Relaxed structures: Fm-3m KH(110) on I4/m CsAgO(110)

6 cells of KH(110) on 3 of CsAgO(110), with [1-10] along [1-1-1]; the film is strained by +1.2% and −2.8% in the plane and +0.9% along its normal. The learned potential PET-MAD placed the film on the substrate, for up to three pairs of terminations. DFT then relaxed up to 6 Å on each side of the interface, with the rest of the substrate held and the rest of the film rigid, and the same atoms of each slab alone.

The interface (36 Ag, 36 Cs, 60 H, 60 K and 36 O atoms), relaxed in r2SCAN+rVV10:
228
Lattice="-3.0746 7.156 0 -15.3729 -7.156 0 0 0 53.76" pbc="T T F"
Cs -15.369 -4.863 7.173
Cs -12.292 -2.274 7.182
Cs -6.142 -2.274 7.182
Cs -12.295 2.293 7.173
Cs -6.146 2.293 7.173
Cs -3.068 4.882 7.182
O -12.301 -5.094 7.549
Ag -15.369 0.006 7.529
Ag -9.22 0.006 7.529
Ag -3.071 0.006 7.529
O -9.227 2.062 7.549
O -3.077 2.062 7.549
O -15.366 -2.047 7.557
O -9.217 -2.047 7.557
O -6.143 5.109 7.557
Ag -12.296 -5.084 9.59
Ag -15.373 -2.052 9.601
Ag -9.224 -2.052 9.601
Ag -9.222 2.072 9.59
Ag -3.073 2.072 9.59
Ag -6.15 5.104 9.601
O -12.298 -5.102 11.636
Ag -15.373 0.007 11.647
Ag -9.224 0.007 11.647
Ag -3.075 0.007 11.647
O -9.224 2.054 11.636
O -3.075 2.054 11.636
O -15.373 -2.039 11.651
O -9.224 -2.039 11.651
O -6.149 5.117 11.651
Cs -15.373 -4.988 11.756
Cs -12.298 -2.159 11.764
Cs -6.149 -2.159 11.764
Cs -12.298 2.168 11.756
Cs -6.149 2.168 11.756
Cs -3.075 4.997 11.764
Cs -12.298 -4.997 14.585
Cs -15.373 -2.168 14.594
Cs -9.224 -2.168 14.594
Cs -9.224 2.159 14.585
Cs -3.075 2.159 14.585
Cs -6.149 4.988 14.594
O -15.373 -5.117 14.699
O -12.298 -2.054 14.714
O -6.149 -2.054 14.714
Ag -12.298 -0.007 14.703
Ag -6.149 -0.007 14.703
O -12.298 2.039 14.699
O -6.149 2.039 14.699
O -3.075 5.102 14.714
Ag -3.075 7.149 14.703
Ag -15.373 -5.106 16.745
Ag -12.298 2.05 16.745
Ag -6.149 2.05 16.745
Ag -12.298 -2.05 16.76
Ag -6.149 -2.05 16.76
Ag -3.075 5.106 16.76
Ag -15.373 -7.149 18.803
O -15.373 -5.102 18.792
O -12.298 -2.039 18.807
O -6.149 -2.039 18.807
Ag -12.298 0.007 18.803
Ag -6.149 0.007 18.803
O -12.298 2.054 18.792
O -6.149 2.054 18.792
O -3.075 5.117 18.807
Cs -12.298 -4.988 18.912
Cs -15.373 -2.159 18.921
Cs -9.224 -2.159 18.921
Cs -9.224 2.168 18.912
Cs -3.075 2.168 18.912
Cs -6.149 4.997 18.921
Cs -15.373 -4.997 21.741
Cs -12.298 -2.168 21.75
Cs -6.149 -2.168 21.75
Cs -12.298 2.159 21.741
Cs -6.149 2.159 21.741
Cs -3.075 4.988 21.75
O -12.312 -5.109 21.88
O -15.36 -2.05 21.884
O -9.206 -2.08 21.86
Ag -15.373 -0.002 21.89
Ag -9.219 -0.035 21.891
Ag -3.079 0.028 21.891
O -9.237 2.014 21.909
O -3.092 2.073 21.857
O -6.138 5.134 21.911
Ag -12.466 -5.102 23.929
Ag -9.075 -2.183 23.904
Ag -15.215 -2.054 23.933
Ag -3.226 2.174 23.903
Ag -9.358 1.938 23.957
Ag -6.024 5.205 23.958
O -8.922 -2.236 25.947
Ag -9.141 -0.198 25.907
Ag -15.383 0.004 25.921
Ag -3.167 0.187 25.903
O -3.383 2.226 25.946
O -12.604 -5.136 25.973
Cs -5.948 -2.284 25.969
O -15.086 -2.011 25.976
O -9.408 1.837 26.006
Cs -6.351 2.246 25.958
O -5.978 5.307 26.007
Cs -12.024 -2.309 26.239
Cs -12.443 1.957 26.215
Cs -2.945 5.199 26.207
Cs -15.667 -4.838 26.254
K -8.294 -2.583 28.628
H -12.12 -0.348 28.596
H -0.211 0.359 28.599
K -4.032 2.614 28.627
K -12.904 -5.36 28.656
K -14.786 -1.775 28.658
K -2.899 -1.099 28.711
K -9.409 1.126 28.707
H -10.577 -3.987 28.757
H -5.595 -1.85 28.814
H -6.735 1.928 28.816
H -1.745 4.008 28.757
H -13.848 -3.567 30.509
K -11.359 -2.208 30.63
H -8.831 -0.93 30.603
H -15.384 0.012 30.62
H -3.493 0.965 30.603
K -12.838 1.309 30.649
K -0.963 2.231 30.63
H -10.367 2.606 30.621
H -5.029 4.586 30.634
K -6.163 0.029 30.664
K -7.704 3.607 30.721
K -2.555 5.87 30.653
K -13.068 -5.348 32.644
H -10.549 -4.092 32.629
K -7.991 -2.877 32.635
K -14.626 -1.782 32.643
H -12.092 -0.532 32.649
K -4.333 2.909 32.636
H -1.771 4.118 32.63
H -15.603 -6.597 32.65
H -5.385 -1.76 32.666
K -2.791 -0.65 32.674
K -9.533 0.683 32.672
H -6.945 1.801 32.665
H -13.848 -3.563 34.65
K -11.286 -2.37 34.65
H -8.724 -1.178 34.65
H -15.386 0.015 34.65
K -6.162 0.015 34.65
K -12.824 1.208 34.65
H -3.6 1.208 34.65
H -10.261 2.4 34.65
K -1.038 2.4 34.65
K -7.699 3.593 34.65
H -5.137 4.786 34.65
K -2.575 5.978 34.65
K -13.08 -5.352 36.656
H -10.518 -4.159 36.656
K -7.955 -2.967 36.656
K -14.617 -1.774 36.656
H -5.393 -1.774 36.656
H -12.055 -0.581 36.656
K -2.831 -0.581 36.656
K -9.493 0.611 36.656
H -0.269 0.611 36.656
H -6.931 1.804 36.656
K -4.368 2.997 36.656
H -1.806 4.189 36.656
H -13.848 -3.563 38.662
K -11.286 -2.37 38.662
H -8.724 -1.178 38.662
H -15.386 0.015 38.662
K -6.162 0.015 38.662
K -12.824 1.208 38.662
H -3.6 1.208 38.662
H -10.261 2.4 38.662
K -1.038 2.4 38.662
K -7.699 3.593 38.662
H -5.137 4.786 38.662
K -2.575 5.978 38.662
K -13.08 -5.352 40.667
H -10.518 -4.159 40.667
K -7.955 -2.967 40.667
K -14.617 -1.774 40.667
H -5.393 -1.774 40.667
H -12.055 -0.581 40.667
K -2.831 -0.581 40.667
K -9.493 0.611 40.667
H -0.269 0.611 40.667
H -6.931 1.804 40.667
K -4.368 2.997 40.667
H -1.806 4.189 40.667
H -13.852 -3.561 42.613
H -8.728 -1.176 42.613
H -15.389 0.017 42.613
H -3.603 1.209 42.613
H -10.265 2.402 42.613
H -5.141 4.787 42.613
K -11.294 -2.37 42.665
K -6.169 0.016 42.665
K -12.831 1.209 42.665
K -1.045 2.401 42.665
K -7.707 3.594 42.665
K -2.582 5.979 42.665
K -13.072 -5.344 44.657
H -10.519 -4.155 44.733
K -7.948 -2.959 44.657
K -14.609 -1.766 44.657
H -5.395 -1.77 44.733
H -12.056 -0.577 44.733
K -2.823 -0.573 44.657
K -9.485 0.619 44.657
H -0.27 0.616 44.733
H -6.932 1.808 44.733
K -4.361 3.005 44.657
H -1.808 4.194 44.733
H -13.845 -3.549 46.503
H -8.721 -1.164 46.503
H -15.382 0.029 46.503
H -3.596 1.222 46.503
H -10.258 2.414 46.503
H -5.134 4.8 46.503
K -16.403 -4.753 46.621
K -11.279 -2.367 46.621
K -17.94 -1.175 46.621
K -6.154 0.018 46.621
K -12.816 1.211 46.621
K -7.692 3.596 46.621

The strained slab of Fm-3m KH(110) alone (60 H and 60 K atoms), relaxed in r2SCAN+rVV10:
120
Lattice="-3.0746 7.156 0 -15.3729 -7.156 0 0 0 32" pbc="T T F"
K -13.076 -5.353 7.053
K -7.954 -2.966 7.057
K -14.611 -1.773 7.051
K -2.827 -0.584 7.052
K -9.489 0.612 7.059
K -4.37 2.994 7.058
H -10.529 -4.152 7.163
H -5.401 -1.764 7.159
H -12.048 -0.57 7.157
H -0.267 0.619 7.162
H -6.929 1.806 7.165
H -1.805 4.192 7.157
H -13.852 -3.562 8.938
H -8.734 -1.173 8.94
H -15.393 0.014 8.931
H -3.608 1.204 8.931
H -10.267 2.409 8.933
H -5.143 4.788 8.939
K -11.289 -2.368 9.001
K -6.161 0.009 8.999
K -12.818 1.209 9
K -1.032 2.4 9
K -7.697 3.596 9
K -2.572 5.976 9.001
K -13.073 -5.356 10.984
H -10.514 -4.158 11.034
K -7.956 -2.971 10.991
K -14.623 -1.776 10.998
H -5.397 -1.777 11.044
H -12.062 -0.583 11.041
K -2.833 -0.575 10.994
K -9.49 0.614 10.993
H -0.269 0.611 11.042
H -6.939 1.798 11.038
K -4.37 2.992 10.99
H -1.819 4.179 11.039
H -13.848 -3.567 12.978
K -11.286 -2.374 12.978
H -8.724 -1.182 12.978
H -15.385 0.011 12.978
K -6.161 0.011 12.978
K -12.823 1.204 12.978
H -3.599 1.204 12.978
H -10.261 2.396 12.978
K -1.037 2.396 12.978
K -7.699 3.589 12.978
H -5.137 4.782 12.978
K -2.574 5.974 12.978
K -13.079 -5.356 14.984
H -10.517 -4.163 14.984
K -7.955 -2.971 14.984
K -14.617 -1.778 14.984
H -5.393 -1.778 14.984
H -12.054 -0.585 14.984
K -2.831 -0.585 14.984
K -9.492 0.607 14.984
H -0.269 0.607 14.984
H -6.93 1.8 14.984
K -4.368 2.993 14.984
H -1.806 4.185 14.984
H -13.848 -3.567 16.99
K -11.286 -2.374 16.99
H -8.724 -1.182 16.99
H -15.385 0.011 16.99
K -6.161 0.011 16.99
K -12.823 1.204 16.99
H -3.599 1.204 16.99
H -10.261 2.396 16.99
K -1.037 2.396 16.99
K -7.699 3.589 16.99
H -5.137 4.782 16.99
K -2.574 5.974 16.99
K -13.079 -5.356 18.996
H -10.517 -4.163 18.996
K -7.955 -2.971 18.996
K -14.617 -1.778 18.996
H -5.393 -1.778 18.996
H -12.054 -0.585 18.996
K -2.831 -0.585 18.996
K -9.492 0.607 18.996
H -0.269 0.607 18.996
H -6.93 1.8 18.996
K -4.368 2.993 18.996
H -1.806 4.185 18.996
H -13.851 -3.565 20.941
H -8.727 -1.18 20.941
H -15.389 0.013 20.941
H -3.603 1.206 20.941
H -10.264 2.398 20.941
H -5.14 4.784 20.941
K -11.293 -2.373 20.994
K -6.169 0.012 20.994
K -12.831 1.205 20.994
K -1.045 2.397 20.994
K -7.706 3.59 20.994
K -2.582 5.975 20.994
K -13.071 -5.348 22.985
K -7.947 -2.962 22.985
K -14.609 -1.77 22.985
K -2.823 -0.577 22.985
K -9.484 0.615 22.985
K -4.36 3.001 22.985
H -10.518 -4.159 23.061
H -5.394 -1.774 23.061
H -12.056 -0.581 23.061
H -0.27 0.612 23.061
H -6.931 1.804 23.061
H -1.807 4.19 23.061
H -13.844 -3.553 24.831
H -8.72 -1.167 24.831
H -15.382 0.025 24.831
H -3.596 1.218 24.831
H -10.257 2.411 24.831
H -5.133 4.796 24.831
K -11.278 -2.371 24.949
K -6.154 0.014 24.949
K -12.816 1.207 24.949
K -1.03 2.4 24.949
K -7.691 3.592 24.949
K -2.567 5.978 24.949
